Relaxed crystal structures

Mn2Ir3Au2 (I4/mmm), relaxed in r2SCAN:
{"group": "I4/mmm", "cell": {"a": 2.773, "c": 27.484}, "sites": [["Ir", "2a", 0, 0, 0], ["Ir", "4e", 0, 0, 0.4316], ["Mn", "4e", 0, 0, 0.1343], ["Au", "4e", 0, 0, 0.2923]]}

MnIr2Au2Al (P4mm), relaxed in r2SCAN:
{"group": "P4mm", "cell": {"a": 2.899, "c": 10.8}, "sites": [["Al", "1a", 0, 0, 0], ["Ir", "1b", 0.5, 0.5, 0.1461], ["Mn", "1a", 0, 0, 0.3028], ["Au", "1b", 0.5, 0.5, 0.4788], ["Au", "1a", 0, 0, 0.6738], ["Ir", "1b", 0.5, 0.5, 0.8615]]}

Mn2Ir2Au2Al (I4/mmm), relaxed in r2SCAN:
{"group": "I4/mmm", "cell": {"a": 2.898, "c": 24.978}, "sites": [["Al", "2a", 0, 0, 0], ["Ir", "4e", 0, 0, 0.4371], ["Mn", "4e", 0, 0, 0.1308], ["Au", "4e", 0, 0, 0.2931]]}

Mn4Ir5Au3Al2 (P4mm), relaxed in r2SCAN:
{"group": "P4mm", "cell": {"a": 2.86, "c": 25.224}, "sites": [["Au", "1a", 0, 0, 0], ["Mn", "1b", 0.5, 0.5, 0.077], ["Ir", "1a", 0, 0, 0.1454], ["Al", "1b", 0.5, 0.5, 0.2081], ["Ir", "1a", 0, 0, 0.2719], ["Ir", "1b", 0.5, 0.5, 0.3469], ["Mn", "1a", 0, 0, 0.4148], ["Au", "1b", 0.5, 0.5, 0.494], ["Mn", "1a", 0, 0, 0.5728], ["Ir", "1b", 0.5, 0.5, 0.6411], ["Al", "1a", 0, 0, 0.7043], ["Ir", "1b", 0.5, 0.5, 0.7679], ["Mn", "1a", 0, 0, 0.8361], ["Au", "1b", 0.5, 0.5, 0.9128]]}

VMn2Ir3Au2 (Pmma), relaxed in r2SCAN:
{"group": "Pmma", "cell": {"a": 3.914, "b": 3.877, "c": 15.711}, "sites": [["V", "2e", 0.25, 0, 0.0688], ["Ir", "2f", 0.25, 0.5, 0.9396], ["Ir", "2e", 0.25, 0, 0.8229], ["Ir", "2f", 0.25, 0.5, 0.1767], ["Mn", "2e", 0.25, 0, 0.2958], ["Mn", "2f", 0.25, 0.5, 0.704], ["Au", "2e", 0.25, 0, 0.5754], ["Au", "2f", 0.25, 0.5, 0.4256]]}

Mn2Ir3PdAu (Cmmm), relaxed in r2SCAN:
{"group": "Cmmm", "cell": {"a": 3.906, "b": 27.045, "c": 3.892}, "sites": [["Ir", "2b", 0.5, 0, 0], ["Ir", "2d", 0, 0, 0.5], ["Ir", "4i", 0, 0.0698, 0], ["Ir", "4j", 0, 0.4305, 0.5], ["Mn", "4i", 0, 0.362, 0], ["Mn", "4j", 0, 0.1381, 0.5], ["Pd", "4i", 0, 0.2095, 0], ["Au", "4j", 0, 0.2895, 0.5]]}

Mn8Ir9Au5Al4 (Cmmm), relaxed in r2SCAN:
{"group": "Cmmm", "cell": {"a": 4.077, "b": 45.554, "c": 4.086}, "sites": [["Au", "2a", 0, 0, 0], ["Ir", "2c", 0.5, 0, 0.5], ["Mn", "4i", 0, 0.4603, 0], ["Mn", "4j", 0, 0.0397, 0.5], ["Ir", "4i", 0, 0.078, 0], ["Ir", "4j", 0, 0.4226, 0.5], ["Al", "4i", 0, 0.388, 0], ["Al", "4j", 0, 0.112, 0.5], ["Ir", "4i", 0, 0.1468, 0], ["Ir", "4j", 0, 0.3533, 0.5], ["Mn", "4i", 0, 0.3159, 0], ["Mn", "4j", 0, 0.1842, 0.5], ["Au", "4i", 0, 0.2262, 0], ["Au", "4j", 0, 0.2738, 0.5]]}

Mn8Ir9Au5Al4 (P4/mmm), relaxed in r2SCAN:
{"group": "P4/mmm", "cell": {"a": 2.879, "c": 45.747}, "sites": [["Ir", "1a", 0, 0, 0], ["Mn", "2h", 0.5, 0.5, 0.0372], ["Ir", "2g", 0, 0, 0.0748], ["Al", "2h", 0.5, 0.5, 0.1093], ["Ir", "2g", 0, 0, 0.1439], ["Mn", "2h", 0.5, 0.5, 0.1812], ["Au", "2g", 0, 0, 0.2232], ["Au", "2h", 0.5, 0.5, 0.2709], ["Mn", "2g", 0, 0, 0.3129], ["Ir", "2h", 0.5, 0.5, 0.3502], ["Al", "2g", 0, 0, 0.3849], ["Ir", "2h", 0.5, 0.5, 0.4195], ["Mn", "2g", 0, 0, 0.4569], ["Au", "1d", 0.5, 0.5, 0.5]]}

Mn8Ir9Au5Al4 (Amm2), relaxed in r2SCAN:
{"group": "Amm2", "cell": {"a": 4.169, "b": 4.177, "c": 43.658}, "sites": [["Au", "2a", 0, 0, 0.0002], ["Au", "2b", 0.5, 0, 0.5], ["Mn", "2b", 0.5, 0, 0.0419], ["Mn", "2a", 0, 0, 0.5426], ["Ir", "2a", 0, 0, 0.0802], ["Ir", "2b", 0.5, 0, 0.5802], ["Al", "2b", 0.5, 0, 0.115], ["Mn", "2a", 0, 0, 0.6149], ["Ir", "2a", 0, 0, 0.1516], ["Ir", "2b", 0.5, 0, 0.6517], ["Al", "2b", 0.5, 0, 0.1858], ["Al", "2a", 0, 0, 0.6858], ["Ir", "2a", 0, 0, 0.22], ["Ir", "2b", 0.5, 0, 0.7201], ["Al", "2b", 0.5, 0, 0.2567], ["Mn", "2a", 0, 0, 0.7566], ["Ir", "2a", 0, 0, 0.291], ["Ir", "2b", 0.5, 0, 0.7913], ["Mn", "2b", 0.5, 0, 0.3295], ["Mn", "2a", 0, 0, 0.829], ["Au", "2a", 0, 0, 0.3699], ["Ir", "2b", 0.5, 0, 0.8705], ["Mn", "2b", 0.5, 0, 0.4099], ["Mn", "2a", 0, 0, 0.91], ["Au", "2a", 0, 0, 0.4522], ["Au", "2b", 0.5, 0, 0.9519]]}

MnIrPd (P4/nmm), relaxed in r2SCAN:
{"group": "P4/nmm", "origin": 2, "cell": {"a": 2.751, "c": 11.356}, "sites": [["Ir", "2c", 0.25, 0.25, 0.0825], ["Mn", "2c", 0.25, 0.25, 0.7528], ["Pd", "2c", 0.25, 0.25, 0.4101]]}

Mn2Ir3Pd2 (I4/mmm), relaxed in r2SCAN:
{"group": "I4/mmm", "cell": {"a": 2.744, "c": 26.59}, "sites": [["Ir", "2a", 0, 0, 0], ["Ir", "4e", 0, 0, 0.429], ["Mn", "4e", 0, 0, 0.1414], ["Pd", "4e", 0, 0, 0.2884]]}

Mn3Ir3Pd2 (P4mm), relaxed in r2SCAN:
{"group": "P4mm", "cell": {"a": 2.751, "c": 14.95}, "sites": [["Pd", "1a", 0, 0, 0], ["Mn", "1b", 0.5, 0.5, 0.1239], ["Ir", "1a", 0, 0, 0.2462], ["Mn", "1b", 0.5, 0.5, 0.3661], ["Ir", "1a", 0, 0, 0.4887], ["Ir", "1b", 0.5, 0.5, 0.6147], ["Mn", "1a", 0, 0, 0.7395], ["Pd", "1b", 0.5, 0.5, 0.8638]]}

Mn2Ir3Pt2 (I4/mmm), relaxed in r2SCAN:
{"group": "I4/mmm", "cell": {"a": 2.739, "c": 26.724}, "sites": [["Ir", "2a", 0, 0, 0], ["Ir", "4e", 0, 0, 0.4292], ["Mn", "4e", 0, 0, 0.141], ["Pt", "4e", 0, 0, 0.2895]]}
